Relaxed structures from a DFT study of the Σ25 (710)[001] symmetric tilt grain boundary in rock-salt TiN

They can include metastable forms and reference structures, such as a clean host or a free molecule. Learned potentials proposed many of the starting structures, and made any amorphous part.

One form of the boundary (78 N and 78 Ti atoms), relaxed in r2SCAN:
156
Lattice="4.2322 0 0 0 14.963 0 0 0 25.4195" pbc="T T T"
Ti 1.058 7.482 0.261
N 3.174 7.482 0.261
N 1.058 5.395 0.658
Ti 3.174 5.406 0.66
Ti 1.058 3.304 0.996
N 3.174 3.305 0.983
N 1.058 1.207 1.22
Ti 3.174 1.204 1.196
Ti 1.058 14.061 1.438
N 3.174 14.059 1.389
N 1.058 11.947 1.618
Ti 3.174 11.959 1.665
Ti 1.058 9.874 1.936
N 3.174 9.853 1.956
Ti 3.174 7.757 2.35
N 1.058 7.772 2.354
Ti 1.058 5.672 2.737
N 3.174 5.69 2.757
N 1.058 3.623 3.134
Ti 3.174 3.605 3.104
N 3.174 1.531 3.347
Ti 1.058 1.54 3.352
N 1.058 14.365 3.485
Ti 3.174 14.389 3.45
Ti 1.058 12.15 3.738
N 3.174 12.217 3.682
Ti 3.174 10.06 3.949
N 1.058 10.126 4.049
Ti 1.058 8.088 4.329
N 3.174 8.11 4.508
Ti 3.174 6.051 4.74
N 1.058 6.048 4.902
Ti 1.058 3.963 5.182
N 3.174 3.96 5.324
N 1.058 1.845 5.523
Ti 3.174 1.826 5.522
Ti 1.058 14.688 5.526
N 3.174 14.647 5.576
N 1.058 12.537 5.659
Ti 3.174 12.661 5.657
N 3.174 12.537 7.572
Ti 1.058 12.661 7.574
Ti 1.058 1.826 7.709
N 3.174 1.845 7.708
N 1.058 14.647 7.655
Ti 3.174 14.688 7.705
N 1.058 3.96 7.907
Ti 3.174 3.963 8.049
N 3.174 6.048 8.329
Ti 1.058 6.051 8.491
N 1.058 8.11 8.723
Ti 3.174 8.088 8.902
N 3.174 10.126 9.182
Ti 1.058 10.06 9.282
Ti 3.174 12.15 9.493
N 1.058 12.217 9.549
N 3.174 14.365 9.746
Ti 1.058 14.389 9.781
N 1.058 1.531 9.884
Ti 3.174 1.54 9.879
Ti 1.058 3.605 10.127
N 3.174 3.623 10.097
N 1.058 5.69 10.474
Ti 3.174 5.672 10.494
Ti 1.058 7.757 10.881
N 3.174 7.772 10.877
N 1.058 9.853 11.275
Ti 3.174 9.874 11.295
N 3.174 11.947 11.613
Ti 1.058 11.959 11.566
N 1.058 14.059 11.842
Ti 3.174 14.061 11.793
Ti 1.058 1.204 12.035
N 3.174 1.207 12.011
N 1.058 3.305 12.248
Ti 3.174 3.304 12.235
Ti 1.058 5.406 12.571
N 3.174 5.395 12.573
N 1.058 7.482 12.97
Ti 3.174 7.482 12.97
Ti 1.058 9.557 13.37
N 3.174 9.568 13.367
N 1.058 11.658 13.692
Ti 3.174 11.66 13.705
Ti 1.058 13.759 13.906
N 3.174 13.757 13.93
N 1.058 0.904 14.099
Ti 3.174 0.902 14.148
N 3.174 3.016 14.328
Ti 1.058 3.004 14.375
Ti 3.174 5.089 14.646
N 1.058 5.11 14.666
Ti 1.058 7.206 15.06
N 3.174 7.191 15.063
Ti 3.174 9.291 15.446
N 1.058 9.273 15.467
N 3.174 11.34 15.843
Ti 1.058 11.358 15.814
N 1.058 13.432 16.057
Ti 3.174 13.423 16.061
Ti 1.058 0.574 16.16
N 3.174 0.598 16.195
N 1.058 2.746 16.392
Ti 3.174 2.813 16.447
Ti 1.058 4.903 16.658
N 3.174 4.837 16.759
Ti 3.174 6.875 17.038
N 1.058 6.853 17.218
Ti 1.058 8.912 17.449
N 3.174 8.915 17.612
Ti 3.174 11 17.891
N 1.058 11.003 18.034
Ti 3.174 0.275 18.235
Ti 1.058 13.137 18.232
N 3.174 13.118 18.232
N 1.058 0.316 18.286
Ti 1.058 2.302 18.367
N 3.174 2.426 18.368
Ti 3.174 2.302 20.283
N 1.058 2.426 20.282
Ti 1.058 0.275 20.415
N 3.174 0.316 20.364
N 1.058 13.118 20.418
Ti 3.174 13.137 20.418
N 3.174 11.003 20.617
Ti 1.058 11 20.759
N 1.058 8.915 21.038
Ti 3.174 8.912 21.201
N 3.174 6.853 21.432
Ti 1.058 6.875 21.612
N 1.058 4.837 21.891
Ti 3.174 4.903 21.992
Ti 1.058 2.813 22.203
N 3.174 2.746 22.258
N 1.058 0.598 22.456
Ti 3.174 0.574 22.491
Ti 1.058 13.423 22.589
N 3.174 13.432 22.594
N 1.058 11.34 22.807
Ti 3.174 11.358 22.837
Ti 1.058 9.291 23.204
N 3.174 9.273 23.183
N 1.058 7.191 23.587
Ti 3.174 7.206 23.591
Ti 1.058 5.089 24.005
N 3.174 5.11 23.984
N 1.058 3.016 24.322
Ti 3.174 3.004 24.275
Ti 1.058 0.902 24.502
N 3.174 0.904 24.551
N 1.058 13.757 24.721
Ti 3.174 13.759 24.744
Ti 1.058 11.66 24.945
N 3.174 11.658 24.958
N 1.058 9.568 25.283
Ti 3.174 9.557 25.281

One form of the boundary (86 N and 86 Ti atoms), relaxed in r2SCAN:
172
Lattice="4.2322 0 0 0 14.963 0 0 0 28.1484" pbc="T T T"
N 3.174 12.85 0.2
Ti 1.058 12.852 0.238
N 1.058 10.754 0.488
Ti 3.174 10.755 0.547
N 3.174 8.668 0.815
Ti 1.058 8.682 0.877
N 1.058 6.585 1.17
Ti 3.174 6.6 1.226
Ti 1.058 4.505 1.51
N 3.174 4.504 1.498
N 1.058 2.403 1.752
Ti 3.174 2.403 1.793
Ti 1.058 0.301 2.048
N 3.174 0.289 2.027
N 1.058 13.144 2.311
Ti 3.174 13.161 2.263
Ti 1.058 11.033 2.573
N 3.174 11.055 2.624
Ti 3.174 8.951 2.935
N 1.058 8.969 2.966
Ti 1.058 6.88 3.291
N 3.174 6.904 3.331
N 1.058 4.83 3.649
Ti 3.174 4.837 3.634
Ti 1.058 2.74 3.815
N 3.174 2.713 3.846
N 1.058 0.548 4.073
Ti 3.174 0.465 4.121
Ti 1.058 13.334 4.278
N 3.174 13.399 4.4
Ti 3.174 11.343 4.581
N 1.058 11.361 4.76
Ti 1.058 9.304 4.929
N 3.174 9.312 5.102
Ti 3.174 7.242 5.322
N 1.058 7.257 5.484
Ti 1.058 5.162 5.797
N 1.058 3.027 5.949
Ti 3.174 3.077 5.891
N 3.174 5.187 5.863
N 3.174 0.91 6.035
Ti 1.058 1.04 6.033
N 1.058 0.91 7.952
Ti 3.174 1.04 7.954
N 3.174 3.027 8.038
Ti 1.058 3.077 8.096
N 1.058 5.187 8.124
Ti 3.174 5.162 8.19
N 3.174 7.257 8.503
Ti 1.058 7.242 8.665
N 1.058 9.312 8.885
Ti 3.174 9.304 9.058
N 3.174 11.361 9.227
Ti 1.058 11.343 9.407
N 1.058 13.399 9.588
Ti 3.174 13.334 9.709
Ti 1.058 0.465 9.866
N 3.174 0.548 9.914
N 1.058 2.713 10.141
Ti 3.174 2.74 10.173
N 3.174 4.83 10.338
Ti 1.058 4.837 10.353
N 1.058 6.904 10.656
Ti 3.174 6.88 10.696
N 3.174 8.969 11.021
Ti 1.058 8.951 11.052
Ti 3.174 11.033 11.414
N 1.058 11.055 11.363
N 3.174 13.144 11.676
Ti 1.058 13.161 11.724
Ti 3.174 0.301 11.939
N 1.058 0.289 11.96
Ti 1.058 2.403 12.195
N 3.174 2.403 12.235
N 1.058 4.504 12.489
Ti 3.174 4.505 12.478
Ti 1.058 6.6 12.761
N 3.174 6.585 12.817
Ti 3.174 8.682 13.111
N 1.058 8.668 13.172
Ti 1.058 10.755 13.44
N 3.174 10.754 13.499
Ti 3.174 12.852 13.749
N 1.058 12.85 13.787
Ti 1.058 0 14.031
N 3.174 0 14.031
N 1.058 2.113 14.274
Ti 3.174 2.112 14.312
Ti 1.058 4.208 14.621
N 3.174 4.209 14.562
N 1.058 6.295 14.889
Ti 3.174 6.281 14.951
N 3.174 8.378 15.244
Ti 1.058 8.363 15.301
N 1.058 10.459 15.572
Ti 3.174 10.458 15.584
N 3.174 12.56 15.826
Ti 1.058 12.56 15.867
N 1.058 14.674 16.101
Ti 3.174 14.662 16.122
Ti 1.058 1.802 16.337
N 3.174 1.819 16.385
Ti 3.174 3.93 16.647
N 1.058 3.908 16.698
Ti 1.058 6.012 17.009
N 3.174 5.994 17.04
N 1.058 8.059 17.405
Ti 3.174 8.083 17.365
Ti 1.058 10.126 17.709
N 3.174 10.133 17.723
N 1.058 12.25 17.92
Ti 3.174 12.223 17.889
N 3.174 14.415 18.147
Ti 1.058 14.498 18.195
Ti 3.174 1.629 18.352
N 1.058 1.564 18.474
Ti 1.058 3.62 18.655
N 3.174 3.602 18.834
Ti 3.174 5.659 19.003
N 1.058 5.651 19.176
Ti 1.058 7.721 19.397
N 3.174 7.706 19.558
N 1.058 9.776 19.938
Ti 3.174 9.801 19.872
Ti 1.058 11.886 19.965
N 3.174 11.936 20.024
Ti 3.174 13.923 20.108
N 1.058 14.053 20.109
Ti 1.058 13.923 22.028
N 3.174 14.053 22.026
N 1.058 11.936 22.112
N 3.174 9.776 22.198
Ti 3.174 11.886 22.17
Ti 1.058 9.801 22.264
N 1.058 7.706 22.577
Ti 3.174 7.721 22.739
N 3.174 5.651 22.959
Ti 1.058 5.659 23.132
N 1.058 3.602 23.301
Ti 3.174 3.62 23.481
N 3.174 1.564 23.662
Ti 1.058 1.629 23.783
Ti 3.174 14.498 23.94
N 1.058 14.415 23.988
Ti 1.058 12.223 24.247
N 3.174 12.25 24.215
N 1.058 10.133 24.412
Ti 3.174 10.126 24.427
N 3.174 8.059 24.731
Ti 1.058 8.083 24.77
N 1.058 5.994 25.096
Ti 3.174 6.012 25.127
N 3.174 3.908 25.437
Ti 1.058 3.93 25.489
N 1.058 1.819 25.75
Ti 3.174 1.802 25.799
Ti 1.058 14.662 26.013
N 3.174 14.674 26.035
N 1.058 12.56 26.309
Ti 3.174 12.56 26.269
Ti 1.058 10.458 26.552
N 3.174 10.459 26.563
Ti 3.174 8.363 26.835
N 1.058 8.378 26.891
Ti 1.058 6.281 27.185
N 3.174 6.295 27.247
Ti 3.174 4.208 27.514
N 1.058 4.209 27.573
Ti 1.058 2.112 27.824
N 3.174 2.113 27.861
N 1.058 0 28.105
Ti 3.174 0 28.105

One form of the boundary (82 N and 82 Ti atoms), relaxed in r2SCAN:
164
Lattice="4.2322 0 0 0 14.963 0 0 0 26.7647" pbc="T T T"
Ti 1.058 7.482 0.014
N 3.174 7.482 0.014
N 1.058 5.382 0.339
Ti 3.174 5.375 0.374
N 3.174 3.277 0.644
Ti 1.058 3.285 0.677
N 1.058 1.191 0.942
Ti 3.174 1.193 0.987
Ti 1.058 14.075 1.201
N 3.174 14.074 1.207
N 1.058 11.981 1.444
Ti 3.174 11.998 1.506
N 3.174 9.871 1.734
Ti 1.058 9.888 1.776
Ti 3.174 7.779 2.047
N 1.058 7.766 2.084
Ti 1.058 5.656 2.413
N 3.174 5.676 2.446
N 1.058 3.585 2.775
Ti 3.174 3.57 2.752
Ti 1.058 1.484 3.058
N 3.174 1.516 3.11
N 1.058 14.399 3.372
Ti 3.174 14.405 3.379
Ti 1.058 12.32 3.515
N 3.174 12.284 3.552
N 1.058 10.14 3.785
Ti 3.174 10.066 3.84
Ti 1.058 7.967 4.061
N 3.174 8.033 4.167
Ti 3.174 5.976 4.402
N 1.058 5.995 4.582
Ti 1.058 3.923 4.75
N 3.174 3.926 4.918
Ti 3.174 1.852 5.12
N 1.058 1.856 5.272
Ti 3.174 12.635 5.594
Ti 1.058 14.729 5.584
N 3.174 14.746 5.589
Ti 1.058 10.611 5.746
N 1.058 12.595 5.662
N 3.174 10.487 5.751
N 1.058 10.487 7.659
Ti 3.174 10.611 7.664
N 3.174 12.595 7.749
Ti 1.058 12.635 7.816
N 1.058 14.746 7.822
Ti 3.174 14.729 7.827
N 3.174 1.856 8.139
Ti 1.058 1.852 8.29
N 1.058 3.926 8.492
Ti 3.174 3.923 8.661
N 3.174 5.995 8.828
Ti 1.058 5.976 9.008
N 1.058 8.033 9.243
Ti 3.174 7.967 9.349
Ti 1.058 10.066 9.57
N 3.174 10.14 9.625
N 1.058 12.284 9.859
Ti 3.174 12.32 9.895
Ti 1.058 14.405 10.031
N 3.174 14.399 10.038
N 1.058 1.516 10.301
Ti 3.174 1.484 10.352
N 3.174 3.585 10.635
Ti 1.058 3.57 10.658
N 1.058 5.676 10.964
Ti 3.174 5.656 10.997
N 3.174 7.766 11.326
Ti 1.058 7.779 11.364
Ti 3.174 9.888 11.634
N 1.058 9.871 11.676
Ti 1.058 11.998 11.904
N 3.174 11.981 11.966
N 1.058 14.074 12.203
Ti 3.174 14.075 12.209
Ti 1.058 1.193 12.423
N 3.174 1.191 12.469
Ti 3.174 3.285 12.733
N 1.058 3.277 12.767
Ti 1.058 5.375 13.036
N 3.174 5.382 13.071
N 1.058 7.482 13.396
Ti 3.174 7.482 13.396
N 3.174 9.581 13.721
Ti 1.058 9.588 13.756
N 1.058 11.686 14.026
Ti 3.174 11.678 14.06
N 3.174 13.772 14.324
Ti 1.058 13.77 14.369
N 1.058 0.889 14.59
Ti 3.174 0.888 14.584
N 3.174 2.982 14.826
Ti 1.058 2.965 14.889
N 1.058 5.092 15.117
Ti 3.174 5.075 15.158
Ti 1.058 7.184 15.429
N 3.174 7.197 15.467
N 1.058 9.287 15.828
Ti 3.174 9.307 15.796
Ti 1.058 11.393 16.134
N 3.174 11.378 16.157
Ti 3.174 13.479 16.44
N 1.058 13.447 16.492
Ti 1.058 0.558 16.761
N 3.174 0.564 16.754
Ti 3.174 2.643 16.897
N 1.058 2.679 16.934
N 3.174 4.823 17.168
Ti 1.058 4.897 17.223
Ti 3.174 6.996 17.444
N 1.058 6.93 17.549
Ti 1.058 8.987 17.784
N 3.174 8.968 17.964
Ti 3.174 11.04 18.132
N 1.058 11.037 18.301
Ti 1.058 13.111 18.502
N 3.174 13.107 18.654
N 1.058 0.217 18.971
Ti 3.174 0.234 18.966
Ti 1.058 2.328 18.976
N 3.174 2.368 19.044
Ti 3.174 4.352 19.129
N 1.058 4.476 19.133
Ti 1.058 4.352 21.046
N 3.174 4.476 21.042
N 1.058 2.368 21.131
Ti 1.058 0.234 21.209
N 3.174 0.217 21.204
Ti 3.174 2.328 21.199
N 1.058 13.107 21.521
Ti 3.174 13.111 21.673
N 3.174 11.037 21.874
Ti 1.058 11.04 22.043
N 1.058 8.968 22.211
Ti 3.174 8.987 22.391
N 3.174 6.93 22.626
Ti 1.058 6.996 22.731
N 1.058 4.823 23.007
Ti 3.174 4.897 22.952
N 3.174 2.679 23.241
Ti 1.058 2.643 23.278
N 1.058 0.564 23.421
Ti 3.174 0.558 23.414
N 3.174 13.447 23.683
Ti 1.058 13.479 23.735
N 1.058 11.378 24.018
Ti 3.174 11.393 24.041
N 3.174 9.287 24.347
Ti 1.058 9.307 24.379
N 1.058 7.197 24.708
Ti 3.174 7.184 24.746
Ti 1.058 5.075 25.017
N 3.174 5.092 25.058
N 1.058 2.982 25.349
Ti 3.174 2.965 25.286
Ti 1.058 0.888 25.591
N 3.174 0.889 25.585
Ti 3.174 13.77 25.806
N 1.058 13.772 25.851
Ti 1.058 11.678 26.115
N 3.174 11.686 26.149
Ti 3.174 9.588 26.419
N 1.058 9.581 26.453

The cleaved cell (78 N and 78 Ti atoms), relaxed in r2SCAN:
156
Lattice="4.2322 0 0 0 14.963 0 0 0 38.4195" pbc="T T F"
N 3.174 12.773 7.072
Ti 1.058 12.864 7.232
N 1.058 14.77 7.398
Ti 3.174 14.763 7.586
N 3.174 1.877 7.678
Ti 1.058 1.834 7.859
N 1.058 3.932 7.958
Ti 3.174 3.895 8.126
N 3.174 5.994 8.26
Ti 1.058 5.993 8.427
N 1.058 8.062 8.544
Ti 3.174 8.05 8.735
N 3.174 10.112 8.874
Ti 1.058 10.047 9.021
Ti 3.174 12.118 9.061
N 1.058 12.25 9.124
N 3.174 14.377 9.51
Ti 1.058 14.379 9.564
N 1.058 1.519 9.814
Ti 3.174 1.545 9.856
Ti 1.058 3.62 10.12
N 3.174 3.618 10.088
N 1.058 5.697 10.402
Ti 3.174 5.683 10.417
Ti 1.058 7.769 10.71
N 3.174 7.783 10.713
N 1.058 9.873 11.014
Ti 3.174 9.897 11.038
Ti 1.058 11.983 11.223
N 3.174 11.963 11.29
N 1.058 14.048 11.639
Ti 3.174 14.039 11.57
Ti 1.058 1.182 11.879
N 3.174 1.184 11.921
N 1.058 3.295 12.189
Ti 3.174 3.296 12.159
Ti 1.058 5.412 12.486
N 3.174 5.4 12.48
N 1.058 7.496 12.8
Ti 3.174 7.503 12.8
Ti 1.058 9.583 13.118
N 3.174 9.584 13.119
N 1.058 11.668 13.411
Ti 3.174 11.661 13.47
Ti 1.058 13.74 13.73
N 3.174 13.748 13.715
N 1.058 0.886 13.961
Ti 3.174 0.879 14.014
N 3.174 3.004 14.239
Ti 1.058 2.992 14.277
Ti 3.174 5.097 14.536
N 1.058 5.107 14.556
Ti 1.058 7.213 14.889
N 3.174 7.197 14.888
N 1.058 9.284 15.224
Ti 3.174 9.291 15.209
N 3.174 11.348 15.581
Ti 1.058 11.365 15.562
Ti 3.174 13.422 15.847
N 1.058 13.423 15.869
Ti 1.058 0.547 16.03
N 3.174 0.579 16.061
N 1.058 2.735 16.291
Ti 3.174 2.811 16.342
Ti 1.058 4.911 16.537
N 3.174 4.843 16.65
Ti 3.174 6.901 16.866
N 1.058 6.88 17.05
Ti 1.058 8.943 17.212
N 3.174 8.942 17.376
Ti 3.174 11.01 17.584
N 1.058 11.001 17.747
Ti 1.058 13.096 18.018
Ti 3.174 0.218 18.097
N 3.174 13.076 18.086
N 1.058 0.266 18.17
Ti 1.058 2.247 18.249
N 3.174 2.376 18.256
N 3.174 0.266 20.25
Ti 3.174 2.247 20.17
N 1.058 2.376 20.163
Ti 1.058 0.218 20.322
N 1.058 13.076 20.334
Ti 3.174 13.096 20.401
N 3.174 11.001 20.673
Ti 1.058 11.01 20.836
N 1.058 8.942 21.043
Ti 3.174 8.943 21.207
N 3.174 6.88 21.37
Ti 1.058 6.901 21.554
N 1.058 4.843 21.77
Ti 3.174 4.911 21.883
N 3.174 2.735 22.128
Ti 1.058 2.811 22.078
Ti 3.174 0.547 22.389
N 1.058 0.579 22.358
Ti 1.058 13.422 22.573
N 3.174 13.423 22.551
N 1.058 11.348 22.838
Ti 3.174 11.365 22.857
Ti 1.058 9.291 23.21
N 3.174 9.284 23.196
N 1.058 7.197 23.532
Ti 3.174 7.213 23.53
Ti 1.058 5.097 23.884
N 3.174 5.107 23.864
Ti 3.174 2.992 24.143
N 1.058 3.004 24.18
Ti 1.058 0.879 24.406
N 3.174 0.886 24.459
N 1.058 13.748 24.704
Ti 3.174 13.74 24.689
Ti 1.058 11.661 24.949
N 3.174 11.668 25.009
N 1.058 9.584 25.3
Ti 3.174 9.583 25.301
Ti 1.058 7.503 25.619
N 3.174 7.496 25.619
N 1.058 5.4 25.94
Ti 3.174 5.412 25.933
N 3.174 3.295 26.231
Ti 1.058 3.296 26.26
N 1.058 1.184 26.498
Ti 3.174 1.182 26.541
Ti 1.058 14.039 26.85
N 3.174 14.048 26.781
N 1.058 11.963 27.13
Ti 3.174 11.983 27.196
Ti 1.058 9.897 27.381
N 3.174 9.873 27.405
N 1.058 7.783 27.706
Ti 3.174 7.769 27.709
Ti 1.058 5.683 28.003
N 3.174 5.697 28.017
N 1.058 3.618 28.332
Ti 3.174 3.62 28.299
Ti 1.058 1.545 28.564
N 3.174 1.519 28.606
N 1.058 14.377 28.909
Ti 3.174 14.379 28.856
N 3.174 12.25 29.296
Ti 3.174 10.047 29.399
Ti 1.058 12.118 29.358
N 1.058 10.112 29.546
Ti 1.058 8.05 29.684
N 3.174 8.062 29.875
Ti 3.174 5.993 29.993
N 1.058 5.994 30.159
Ti 1.058 3.895 30.293
N 3.174 3.932 30.461
Ti 3.174 1.834 30.56
N 1.058 1.877 30.741
Ti 1.058 14.763 30.833
N 3.174 14.77 31.022
Ti 3.174 12.864 31.188
N 1.058 12.773 31.347
